Relaxed surfaces of TaC (Fm-3m)

Miller indices refer to the conventional cell with roughly a = 4.5 Å. A slab's termination, or an adsorbate's site, needn't be the most stable one. Unless it was free, the lattice is the bulk crystal's, which may come from another functional.

A (100) slab with OH added as an adsorbate (16 C, 1 H, 1 O and 16 Ta atoms), relaxed in r2SCAN with the first 16 atoms held:
34
Lattice="6.3104 0 0 0 6.3104 0 0 0 21.5932" pbc="T T F"
C 1.578 1.578 6.149
C 4.733 1.578 6.149
C 1.578 4.733 6.149
C 4.733 4.733 6.149
Ta 0 0 6.341
Ta 3.155 0 6.341
Ta 0 3.155 6.341
Ta 3.155 3.155 6.341
C 0 0 8.377
C 3.155 0 8.377
C 0 3.155 8.377
C 3.155 3.155 8.377
Ta 1.578 1.578 8.513
Ta 4.733 1.578 8.513
Ta 1.578 4.733 8.513
Ta 4.733 4.733 8.513
Ta 0.051 0.05 10.594
Ta 3.101 0.054 10.596
Ta 0.056 3.099 10.602
Ta 3.105 3.104 10.594
C 4.734 1.577 10.715
C 1.578 4.732 10.716
C 4.734 4.731 10.698
C 1.579 1.577 10.76
Ta 4.734 4.732 12.709
Ta 4.73 1.576 12.757
Ta 1.579 4.735 12.758
C 3.166 3.166 12.914
C 6.303 3.162 12.935
C 3.162 6.304 12.929
C 6.299 6.299 12.914
Ta 1.578 1.577 13.111
O 1.589 1.567 15.04
H 1.019 2.112 15.583

A (100) slab (16 C and 16 Ta atoms), relaxed in r2SCAN with the first 16 atoms held:
32
Lattice="6.3104 0 0 0 6.3104 0 0 0 21.5932" pbc="T T F"
C 1.578 1.578 6.149
C 4.733 1.578 6.149
C 1.578 4.733 6.149
C 4.733 4.733 6.149
Ta 0 0 6.341
Ta 3.155 0 6.341
Ta 0 3.155 6.341
Ta 3.155 3.155 6.341
C 0 0 8.377
C 3.155 0 8.377
C 0 3.155 8.377
C 3.155 3.155 8.377
Ta 1.578 1.578 8.513
Ta 4.733 1.578 8.513
Ta 1.578 4.733 8.513
Ta 4.733 4.733 8.513
Ta 0.001 3.154 10.585
Ta 3.158 3.154 10.587
Ta 0.001 6.308 10.588
Ta 3.157 6.308 10.586
C 1.58 1.575 10.729
C 4.735 1.576 10.729
C 1.579 4.731 10.729
C 4.735 4.731 10.729
Ta 1.58 1.575 12.766
Ta 4.735 1.576 12.766
Ta 1.579 4.73 12.766
Ta 4.735 4.731 12.766
C 0.002 3.153 12.952
C 3.157 3.153 12.951
C 0.002 6.308 12.952
C 3.157 6.308 12.952
